Relaxed structures from a DFT study of the reaction SiH2Cl2 → SiH2Cl* + Cl* (dissociative adsorption) on bare Ir(111)

They can include metastable forms and reference structures, such as a clean host or a free molecule. Learned potentials proposed many of the starting structures, and made any amorphous part.

A slab (Cl2H2Ir64Si), relaxed in r2SCAN+rVV10 with the first 32 atoms held:
69
Lattice="10.8437 0 0 -5.4218 9.3909 0 0 0 22.5" pbc="T T F"
Ir 0 1.565 6
Ir 2.711 1.565 6
Ir 5.422 1.565 6
Ir 8.133 1.565 6
Ir -1.355 3.913 6
Ir 1.355 3.913 6
Ir 4.066 3.913 6
Ir 6.777 3.913 6
Ir -2.711 6.261 6
Ir 0 6.261 6
Ir 2.711 6.261 6
Ir 5.422 6.261 6
Ir -4.066 8.608 6
Ir -1.355 8.608 6
Ir 1.355 8.608 6
Ir 4.066 8.608 6
Ir 1.355 0.783 8.213
Ir 4.066 0.783 8.213
Ir 6.777 0.783 8.213
Ir 9.488 0.783 8.213
Ir 0 3.13 8.213
Ir 2.711 3.13 8.213
Ir 5.422 3.13 8.213
Ir 8.133 3.13 8.213
Ir -1.356 5.478 8.213
Ir 1.355 5.478 8.213
Ir 4.066 5.478 8.213
Ir 6.777 5.478 8.213
Ir -2.711 7.826 8.213
Ir 0 7.826 8.213
Ir 2.711 7.826 8.213
Ir 5.422 7.826 8.213
Ir 0.011 0 10.386
Ir 2.72 0.003 10.405
Ir 8.123 0 10.386
Ir -1.352 2.345 10.382
Ir 4.061 2.336 10.404
Ir 6.76 2.338 10.405
Ir 1.348 2.373 10.406
Ir -2.711 4.702 10.385
Ir 0.002 4.701 10.39
Ir 2.711 4.693 10.382
Ir 5.418 4.689 10.387
Ir -1.342 7.045 10.423
Ir 1.35 7.046 10.384
Ir 4.043 7.031 10.416
Ir -4.06 7.053 10.384
Ir -0.018 9.389 10.424
Ir -0.009 1.56 12.559
Ir 2.688 1.586 12.626
Ir 5.467 1.588 12.628
Ir 8.152 1.559 12.56
Ir -1.382 3.889 12.557
Ir 1.356 3.87 12.581
Ir 4.098 3.924 12.554
Ir 6.789 3.923 12.561
Ir -2.731 6.241 12.562
Ir -0.02 6.253 12.568
Ir 2.762 6.283 12.588
Ir 5.438 6.26 12.563
Ir -4.09 8.589 12.575
Ir 1.398 8.626 12.557
Ir 4.083 8.617 12.563
Ir -1.336 8.558 12.802
H -1.093 8.04 14.288
Si 3.441 0.595 14.531
Cl 1.383 5.454 14.506
Cl 5.22 1.558 15.266
H 2.765 0.19 15.783

A slab (Cl2H2Ir64Si), relaxed in r2SCAN+rVV10 with the first 32 atoms held:
69
Lattice="10.8437 0 0 -5.4218 9.3909 0 0 0 25" pbc="T T F"
Ir 0 1.565 6
Ir 2.711 1.565 6
Ir 5.422 1.565 6
Ir 8.133 1.565 6
Ir -1.355 3.913 6
Ir 1.355 3.913 6
Ir 4.066 3.913 6
Ir 6.777 3.913 6
Ir -2.711 6.261 6
Ir 0 6.261 6
Ir 2.711 6.261 6
Ir 5.422 6.261 6
Ir -4.066 8.608 6
Ir -1.355 8.608 6
Ir 1.355 8.608 6
Ir 4.066 8.608 6
Ir 1.355 0.783 8.213
Ir 4.066 0.783 8.213
Ir 6.777 0.783 8.213
Ir 9.488 0.783 8.213
Ir 0 3.13 8.213
Ir 2.711 3.13 8.213
Ir 5.422 3.13 8.213
Ir 8.133 3.13 8.213
Ir -1.356 5.478 8.213
Ir 1.355 5.478 8.213
Ir 4.066 5.478 8.213
Ir 6.777 5.478 8.213
Ir -2.711 7.826 8.213
Ir 0 7.826 8.213
Ir 2.711 7.826 8.213
Ir 5.422 7.826 8.213
Ir -0.004 0.007 10.395
Ir 2.697 0.018 10.405
Ir 5.42 0.001 10.383
Ir 8.136 0.002 10.387
Ir -1.346 2.347 10.394
Ir 6.786 2.344 10.385
Ir 1.343 2.355 10.426
Ir 4.044 2.35 10.404
Ir -2.701 4.69 10.386
Ir 0.006 4.687 10.394
Ir 2.703 4.695 10.395
Ir 5.41 4.697 10.38
Ir -1.349 7.038 10.385
Ir 1.355 7.039 10.387
Ir 4.06 7.047 10.394
Ir 6.77 7.053 10.38
Ir 2.756 1.539 12.624
Ir 5.433 1.564 12.557
Ir 8.092 1.578 12.557
Ir -1.386 3.931 12.567
Ir 4.112 3.918 12.553
Ir 6.779 3.918 12.561
Ir -2.714 6.257 12.561
Ir -0.031 6.289 12.558
Ir 2.728 6.292 12.597
Ir 5.438 6.251 12.56
Ir -4.049 8.567 12.553
Ir -1.349 8.599 12.557
Ir 1.343 8.616 12.565
Ir 4.047 8.577 12.598
Ir -0.039 1.535 12.725
Ir 1.362 3.961 12.725
H 10.142 0.423 13.835
H 2.001 5.085 13.835
Si 0.842 2.643 14.526
Cl 2.585 1.64 15.253
Cl -0.137 3.209 16.222

A slab (Cl2H2Ir64Si), relaxed in r2SCAN+rVV10 with the first 32 atoms held:
69
Lattice="10.8437 0 0 -5.4218 9.3909 0 0 0 25" pbc="T T F"
Ir 0 1.565 6
Ir 2.711 1.565 6
Ir 5.422 1.565 6
Ir 8.133 1.565 6
Ir -1.355 3.913 6
Ir 1.355 3.913 6
Ir 4.066 3.913 6
Ir 6.777 3.913 6
Ir -2.711 6.261 6
Ir 0 6.261 6
Ir 2.711 6.261 6
Ir 5.422 6.261 6
Ir -4.066 8.608 6
Ir -1.355 8.608 6
Ir 1.355 8.608 6
Ir 4.066 8.608 6
Ir 1.355 0.783 8.213
Ir 4.066 0.783 8.213
Ir 6.777 0.783 8.213
Ir 9.488 0.783 8.213
Ir 0 3.13 8.213
Ir 2.711 3.13 8.213
Ir 5.422 3.13 8.213
Ir 8.133 3.13 8.213
Ir -1.356 5.478 8.213
Ir 1.355 5.478 8.213
Ir 4.066 5.478 8.213
Ir 6.777 5.478 8.213
Ir -2.711 7.826 8.213
Ir 0 7.826 8.213
Ir 2.711 7.826 8.213
Ir 5.422 7.826 8.213
Ir -0.003 0.014 10.398
Ir 2.702 0.006 10.395
Ir 5.42 0.003 10.383
Ir 8.139 0.007 10.392
Ir -1.347 2.343 10.398
Ir 1.348 2.346 10.437
Ir 4.051 2.346 10.409
Ir 6.786 2.346 10.383
Ir -2.708 4.691 10.382
Ir -0.002 4.689 10.395
Ir 2.699 4.687 10.41
Ir 5.419 4.698 10.379
Ir -1.358 7.044 10.375
Ir 1.355 7.045 10.384
Ir -4.073 7.055 10.382
Ir 4.066 7.055 10.382
Ir 2.765 1.546 12.621
Ir 5.445 1.566 12.556
Ir 8.1 1.579 12.585
Ir -1.384 3.939 12.554
Ir 4.097 3.93 12.557
Ir 6.778 3.919 12.562
Ir 1.366 3.968 12.621
Ir -2.71 6.261 12.56
Ir -0.007 6.283 12.55
Ir 2.724 6.281 12.556
Ir 5.429 6.256 12.561
Ir -4.058 8.57 12.556
Ir -1.339 8.591 12.551
Ir 1.343 8.601 12.565
Ir 4.06 8.572 12.587
Ir 0.028 1.58 12.765
H 9.493 0.769 13.623
Si 0.746 2 14.866
Cl 2.726 1.279 15.216
Cl 1.119 4.076 15.208
H 0.027 1.591 16.093

A slab (Cl2H2Ir64Si), relaxed in r2SCAN+rVV10 with the first 32 atoms held:
69
Lattice="10.8437 0 0 -5.4218 9.3909 0 0 0 25" pbc="T T F"
Ir 0 1.565 6
Ir 2.711 1.565 6
Ir 5.422 1.565 6
Ir 8.133 1.565 6
Ir -1.355 3.913 6
Ir 1.355 3.913 6
Ir 4.066 3.913 6
Ir 6.777 3.913 6
Ir -2.711 6.261 6
Ir 0 6.261 6
Ir 2.711 6.261 6
Ir 5.422 6.261 6
Ir -4.066 8.608 6
Ir -1.355 8.608 6
Ir 1.355 8.608 6
Ir 4.066 8.608 6
Ir 1.355 0.783 8.213
Ir 4.066 0.783 8.213
Ir 6.777 0.783 8.213
Ir 9.488 0.783 8.213
Ir 0 3.13 8.213
Ir 2.711 3.13 8.213
Ir 5.422 3.13 8.213
Ir 8.133 3.13 8.213
Ir -1.356 5.478 8.213
Ir 1.355 5.478 8.213
Ir 4.066 5.478 8.213
Ir 6.777 5.478 8.213
Ir -2.711 7.826 8.213
Ir 0 7.826 8.213
Ir 2.711 7.826 8.213
Ir 5.422 7.826 8.213
Ir 0.004 0.005 10.383
Ir 2.71 0.011 10.399
Ir 5.411 0.007 10.394
Ir 8.127 0.002 10.385
Ir -1.349 2.349 10.39
Ir 1.364 2.346 10.421
Ir 4.052 2.342 10.404
Ir 6.767 2.347 10.386
Ir -2.714 4.699 10.382
Ir 0.005 4.69 10.407
Ir 2.701 4.684 10.411
Ir 5.411 4.691 10.388
Ir 1.352 7.044 10.386
Ir 4.063 7.045 10.382
Ir -4.068 7.054 10.39
Ir -1.36 7.053 10.382
Ir -0.035 1.55 12.565
Ir 5.466 1.58 12.586
Ir 8.131 1.567 12.562
Ir -1.382 3.916 12.556
Ir 1.339 3.945 12.627
Ir 4.093 3.941 12.564
Ir 6.779 3.918 12.562
Ir -2.714 6.26 12.562
Ir -0.011 6.283 12.554
Ir 2.719 6.283 12.558
Ir 5.423 6.263 12.563
Ir -4.087 8.591 12.565
Ir -1.35 8.571 12.586
Ir 1.374 8.601 12.566
Ir 4.064 8.608 12.562
Ir 2.678 1.58 12.766
H 4.077 0.74 13.596
Si 2.231 1.965 14.978
Cl 1.316 3.928 15.124
H 1.26 1.147 15.736
Cl 3.873 2.141 16.21

A slab (Cl2H2Ir64Si), relaxed in r2SCAN+rVV10 with the first 32 atoms held:
69
Lattice="10.8437 0 0 -5.4218 9.3909 0 0 0 25" pbc="T T F"
Ir 0 1.565 6
Ir 2.711 1.565 6
Ir 5.422 1.565 6
Ir 8.133 1.565 6
Ir -1.356 3.913 6
Ir 1.356 3.913 6
Ir 4.066 3.913 6
Ir 6.777 3.913 6
Ir -2.711 6.261 6
Ir 0 6.261 6
Ir 2.711 6.261 6
Ir 5.422 6.261 6
Ir -4.066 8.608 6
Ir -1.356 8.608 6
Ir 1.356 8.608 6
Ir 4.066 8.608 6
Ir 1.356 0.783 8.214
Ir 4.066 0.783 8.214
Ir 6.777 0.783 8.214
Ir 9.488 0.783 8.214
Ir 0 3.13 8.214
Ir 2.711 3.13 8.214
Ir 5.422 3.13 8.214
Ir 8.133 3.13 8.214
Ir -1.356 5.478 8.214
Ir 1.356 5.478 8.214
Ir 4.066 5.478 8.214
Ir 6.777 5.478 8.214
Ir -2.711 7.826 8.214
Ir 0 7.826 8.214
Ir 2.711 7.826 8.214
Ir 5.422 7.826 8.214
Ir -0.001 0.004 10.382
Ir 2.708 0.008 10.397
Ir 5.415 0.01 10.386
Ir 8.13 0.001 10.383
Ir -1.356 2.348 10.381
Ir 1.367 2.358 10.435
Ir 4.061 2.361 10.42
Ir 6.768 2.353 10.384
Ir 0.004 4.694 10.395
Ir 2.717 4.689 10.418
Ir 5.408 4.695 10.399
Ir 8.116 4.694 10.385
Ir -1.364 7.043 10.374
Ir 1.361 7.037 10.386
Ir 4.063 7.037 10.382
Ir 6.766 7.036 10.382
Ir -1.345 8.585 12.55
Ir -0.031 1.549 12.56
Ir 2.707 1.513 12.62
Ir 5.456 1.538 12.563
Ir 8.136 1.559 12.563
Ir -1.376 3.909 12.555
Ir 1.309 3.93 12.617
Ir 6.809 3.893 12.566
Ir -2.7 6.262 12.56
Ir -0.014 6.279 12.551
Ir 2.696 6.306 12.556
Ir 5.432 6.293 12.597
Ir -4.085 8.586 12.552
Ir 1.351 8.607 12.561
Ir 4.063 8.615 12.564
Ir 4.062 3.896 12.788
H 5.099 4.94 13.737
Si 3.327 3.427 14.875
Cl 2.921 1.359 15.205
Cl 1.349 4.171 15.199
H 4.029 3.819 16.118

A slab (Cl2H2Ir64Si), relaxed in r2SCAN+rVV10 with the first 32 atoms held:
69
Lattice="10.8437 0 0 -5.4218 9.3909 0 0 0 25" pbc="T T F"
Ir 0 1.565 6
Ir 2.711 1.565 6
Ir 5.422 1.565 6
Ir 8.133 1.565 6
Ir -1.355 3.913 6
Ir 1.355 3.913 6
Ir 4.066 3.913 6
Ir 6.777 3.913 6
Ir -2.711 6.261 6
Ir 0 6.261 6
Ir 2.711 6.261 6
Ir 5.422 6.261 6
Ir -4.066 8.608 6
Ir -1.355 8.608 6
Ir 1.355 8.608 6
Ir 4.066 8.608 6
Ir 1.355 0.783 8.213
Ir 4.066 0.783 8.213
Ir 6.777 0.783 8.213
Ir 9.488 0.783 8.213
Ir 0 3.13 8.213
Ir 2.711 3.13 8.213
Ir 5.422 3.13 8.213
Ir 8.133 3.13 8.213
Ir -1.356 5.478 8.213
Ir 1.355 5.478 8.213
Ir 4.066 5.478 8.213
Ir 6.777 5.478 8.213
Ir -2.711 7.826 8.213
Ir 0 7.826 8.213
Ir 2.711 7.826 8.213
Ir 5.422 7.826 8.213
Ir 0.011 0 10.386
Ir 2.72 0.003 10.405
Ir 8.123 0 10.386
Ir -1.352 2.345 10.382
Ir 4.061 2.336 10.404
Ir 6.76 2.338 10.405
Ir 1.348 2.373 10.406
Ir -2.711 4.702 10.385
Ir 0.002 4.701 10.39
Ir 2.711 4.693 10.382
Ir 5.418 4.689 10.387
Ir -1.342 7.045 10.423
Ir 1.35 7.046 10.384
Ir 4.043 7.031 10.416
Ir -4.06 7.053 10.384
Ir -0.018 9.389 10.424
Ir -0.009 1.56 12.559
Ir 2.688 1.586 12.626
Ir 5.467 1.588 12.628
Ir 8.152 1.559 12.56
Ir -1.382 3.889 12.557
Ir 1.356 3.87 12.581
Ir 4.098 3.924 12.554
Ir 6.789 3.923 12.561
Ir -2.731 6.241 12.562
Ir -0.02 6.253 12.568
Ir 2.762 6.283 12.588
Ir 5.438 6.26 12.563
Ir -4.09 8.589 12.575
Ir 1.398 8.626 12.557
Ir 4.083 8.617 12.563
Ir -1.336 8.558 12.802
H -1.093 8.04 14.288
Si 3.441 0.595 14.531
Cl 1.383 5.454 14.506
Cl 5.219 1.558 15.266
H 2.765 0.191 15.783
